Relaxed structures: F-43m ScPdSb(110) on Fd-3m Si(110)

3 cells of ScPdSb(110) on 4 of Si(110), with [1-1-2] along [1-10]; the film is strained by −0.9% and −0.9% in the plane and +0.7% along its normal. The learned potential PET-MAD placed the film on the substrate, for up to three pairs of terminations. DFT then relaxed up to 6 Å on each side of the interface, with the rest of the substrate held and the rest of the film rigid, and the same atoms of each slab alone.

The interface (8 H, 30 Pd, 30 Sb, 30 Sc and 96 Si atoms), relaxed in r2SCAN+rVV10:
194
Lattice="7.6806 0 0 0 10.862 0 0 0 60.48" pbc="T T F"
H 0.008 2.223 7.765
H 3.848 2.223 7.765
H 1.932 4.58 7.765
H 5.772 4.58 7.765
H 0.008 7.654 7.765
H 3.848 7.654 7.765
H 1.932 10.011 7.765
H 5.772 10.011 7.765
Si 1.927 0.02 8.981
Si 5.768 0.02 8.981
Si 0.008 1.355 8.982
Si 3.849 1.355 8.982
Si 1.927 5.451 8.981
Si 5.768 5.451 8.981
Si 0.008 6.786 8.982
Si 3.849 6.786 8.982
Si 0.006 2.723 10.881
Si 3.846 2.723 10.881
Si 1.927 4.077 10.88
Si 5.767 4.077 10.88
Si 0.006 8.154 10.881
Si 3.846 8.154 10.881
Si 1.927 9.508 10.88
Si 5.767 9.508 10.88
Si 1.922 0.004 12.795
Si 5.763 0.004 12.795
Si 0.004 1.359 12.794
Si 3.844 1.359 12.794
Si 1.922 5.435 12.795
Si 5.763 5.435 12.795
Si 0.004 6.79 12.794
Si 3.844 6.79 12.794
Si 0 2.716 14.708
Si 3.84 2.716 14.708
Si 1.92 4.073 14.708
Si 5.76 4.073 14.708
Si 0 8.146 14.708
Si 3.84 8.146 14.708
Si 1.92 9.504 14.708
Si 5.76 9.504 14.708
Si 1.92 0 16.629
Si 5.76 0 16.629
Si 0 1.358 16.629
Si 3.84 1.358 16.629
Si 1.92 5.431 16.629
Si 5.76 5.431 16.629
Si 0 6.789 16.629
Si 3.84 6.789 16.629
Si 0 2.716 18.549
Si 3.84 2.716 18.549
Si 1.92 4.073 18.549
Si 5.76 4.073 18.549
Si 0 8.146 18.549
Si 3.84 8.146 18.549
Si 1.92 9.504 18.549
Si 5.76 9.504 18.549
Si 1.92 0 20.469
Si 5.76 0 20.469
Si 0 1.358 20.469
Si 3.84 1.358 20.469
Si 1.92 5.431 20.469
Si 5.76 5.431 20.469
Si 0 6.789 20.469
Si 3.84 6.789 20.469
Si 0 2.716 22.389
Si 3.84 2.716 22.389
Si 1.92 4.073 22.389
Si 5.76 4.073 22.389
Si 0 8.146 22.389
Si 3.84 8.146 22.389
Si 1.92 9.504 22.389
Si 5.76 9.504 22.389
Si 1.92 0 24.309
Si 5.76 0 24.309
Si 0 1.358 24.309
Si 3.84 1.358 24.309
Si 1.92 5.431 24.309
Si 5.76 5.431 24.309
Si 0 6.789 24.309
Si 3.84 6.789 24.309
Si 3.806 2.695 26.235
Si 1.904 4.064 26.25
Si 5.729 4.053 26.199
Si 0.024 8.139 26.227
Si 3.853 8.181 26.21
Si 1.924 9.502 26.218
Si 5.787 9.505 26.228
Si 7.659 2.69 26.278
Si 5.76 5.496 28.023
Si 3.789 1.318 28.142
Si 0.026 6.771 28.131
Si 3.845 6.865 28.143
Si 7.668 1.288 28.212
Si 1.995 5.475 28.156
Si 1.885 10.787 28.176
Si 5.7 10.846 28.164
Si 0.19 2.903 29.91
Si 2.28 3.942 29.903
Si 5.908 4.135 29.851
Si 5.605 9.398 30.025
Si 4.201 2.561 30.088
Si 7.448 7.946 30.123
Si 3.586 8.163 30.114
Si 1.665 9.609 30.206
Pd 3.345 3.817 32.18
Sc 3.664 0.917 32.276
Sb 3.835 6.506 32.255
Pd 1.248 10.768 32.332
Sb 0.951 2.571 32.409
Sc 6.231 4.658 32.375
Pd 6.472 7.287 32.382
Sc 1.302 8.118 32.412
Sb 6.289 10.063 32.455
Sb 4.855 2.825 34.484
Pd 4.923 0.105 34.616
Sc 7.52 0.915 34.625
Pd 7.474 3.643 34.629
Sc 2.355 4.577 34.559
Sb 7.569 6.38 34.635
Pd 2.499 7.26 34.623
Sc 5.035 8.204 34.587
Sb 2.405 9.997 34.636
Sc 3.675 0.958 36.846
Sb 1.098 2.759 36.843
Pd 3.669 3.661 36.819
Sc 6.234 4.564 36.845
Sc 1.16 8.177 36.843
Sb 6.227 10.016 36.844
Pd 1.119 0.038 36.865
Sb 3.705 6.375 36.858
Pd 6.266 7.296 36.853
Pd 4.965 0.042 39.092
Sc 7.527 0.946 39.092
Sb 4.957 2.764 39.091
Pd 7.526 3.663 39.092
Sc 2.407 4.567 39.092
Sb 7.517 6.385 39.091
Pd 2.405 7.284 39.092
Sc 4.967 8.188 39.092
Sb 2.397 10.005 39.091
Pd 1.125 0.042 41.346
Sc 3.687 0.946 41.345
Sb 1.117 2.764 41.344
Pd 3.685 3.663 41.346
Sc 6.247 4.567 41.345
Sb 3.677 6.385 41.344
Pd 6.246 7.284 41.346
Sc 1.127 8.188 41.345
Sb 6.237 10.005 41.344
Pd 4.965 0.042 43.6
Sc 7.527 0.946 43.599
Sb 4.957 2.764 43.598
Pd 7.526 3.663 43.6
Sc 2.407 4.567 43.599
Sb 7.517 6.385 43.598
Pd 2.405 7.284 43.6
Sc 4.967 8.188 43.599
Sb 2.397 10.005 43.598
Pd 1.125 0.042 45.854
Sc 3.687 0.946 45.853
Sb 1.117 2.764 45.852
Pd 3.685 3.663 45.854
Sc 6.247 4.567 45.853
Sb 3.677 6.385 45.852
Pd 6.246 7.284 45.854
Sc 1.127 8.188 45.853
Sb 6.237 10.005 45.852
Pd 4.965 0.042 48.107
Sc 7.527 0.946 48.107
Sb 4.957 2.764 48.106
Pd 7.526 3.663 48.107
Sc 2.407 4.567 48.107
Sb 7.517 6.385 48.106
Pd 2.405 7.284 48.107
Sc 4.967 8.188 48.107
Sb 2.397 10.005 48.106
Pd 1.122 0.044 50.325
Pd 3.682 3.665 50.325
Pd 6.243 7.285 50.325
Sc 3.681 0.953 50.39
Sb 1.123 2.761 50.357
Sc 6.241 4.574 50.39
Sb 3.684 6.382 50.357
Sc 1.12 8.195 50.39
Sb 6.244 10.003 50.357
Pd 4.902 0.091 52.498
Sc 7.49 0.979 52.487
Pd 7.462 3.712 52.498
Sc 2.37 4.6 52.487
Pd 2.342 7.332 52.498
Sc 4.93 8.22 52.487
Sb 4.869 2.831 52.767
Sb 7.429 6.452 52.767
Sb 2.309 10.073 52.767

The strained slab of F-43m ScPdSb(110) alone (30 Pd, 30 Sb and 30 Sc atoms), relaxed in r2SCAN+rVV10:
90
Lattice="7.6806 0 0 0 10.862 0 0 0 33.6" pbc="T T F"
Sb 1.001 2.826 6.52
Sb 3.561 6.446 6.52
Sb 6.121 10.067 6.52
Pd 1.069 0.064 6.808
Sc 3.627 0.972 6.78
Pd 3.629 3.685 6.808
Sc 6.187 4.593 6.78
Pd 6.189 7.305 6.808
Sc 1.067 8.214 6.78
Pd 4.934 0.053 8.949
Sc 7.516 0.94 8.881
Sb 4.959 2.748 8.916
Pd 7.495 3.674 8.949
Sc 2.396 4.561 8.881
Sb 7.519 6.369 8.916
Pd 2.374 7.294 8.949
Sc 4.956 8.181 8.881
Sb 2.398 9.989 8.916
Pd 1.123 0.03 11.162
Sc 3.676 0.939 11.171
Sb 1.109 2.753 11.163
Pd 3.683 3.65 11.162
Sc 6.236 4.56 11.171
Sb 3.669 6.374 11.163
Pd 6.243 7.271 11.162
Sc 1.116 8.181 11.171
Sb 6.229 9.995 11.163
Pd 4.96 0.03 13.411
Sc 7.522 0.935 13.411
Sb 4.952 2.752 13.409
Pd 7.521 3.651 13.411
Sc 2.402 4.555 13.411
Sb 7.512 6.373 13.409
Pd 2.4 7.272 13.411
Sc 4.962 8.176 13.411
Sb 2.392 9.993 13.409
Pd 1.12 0.03 15.665
Sc 3.682 0.935 15.664
Sb 1.112 2.752 15.663
Pd 3.68 3.651 15.665
Sc 6.242 4.555 15.664
Sb 3.672 6.373 15.663
Pd 6.24 7.272 15.665
Sc 1.122 8.176 15.664
Sb 6.232 9.993 15.663
Pd 4.96 0.03 17.919
Sc 7.522 0.935 17.918
Sb 4.952 2.752 17.917
Pd 7.521 3.651 17.919
Sc 2.402 4.555 17.918
Sb 7.512 6.373 17.917
Pd 2.4 7.272 17.919
Sc 4.962 8.176 17.918
Sb 2.392 9.993 17.917
Pd 1.12 0.03 20.172
Sc 3.682 0.935 20.172
Sb 1.112 2.752 20.171
Pd 3.68 3.651 20.172
Sc 6.242 4.555 20.172
Sb 3.672 6.373 20.171
Pd 6.24 7.272 20.172
Sc 1.122 8.176 20.172
Sb 6.232 9.993 20.171
Pd 4.96 0.03 22.426
Sc 7.522 0.935 22.426
Sb 4.952 2.752 22.425
Pd 7.521 3.651 22.426
Sc 2.402 4.555 22.426
Sb 7.512 6.373 22.425
Pd 2.4 7.272 22.426
Sc 4.962 8.176 22.426
Sb 2.392 9.993 22.425
Pd 1.117 0.032 24.643
Pd 3.677 3.653 24.643
Pd 6.237 7.274 24.643
Sc 3.675 0.942 24.709
Sb 1.118 2.749 24.676
Sc 6.236 4.562 24.709
Sb 3.679 6.37 24.676
Sc 1.115 8.183 24.709
Sb 6.239 9.991 24.676
Pd 4.897 0.079 26.817
Sc 7.485 0.967 26.806
Pd 7.457 3.7 26.817
Sc 2.365 4.588 26.806
Pd 2.337 7.321 26.817
Sc 4.925 8.208 26.806
Sb 4.864 2.819 27.086
Sb 7.424 6.44 27.086
Sb 2.304 10.061 27.086
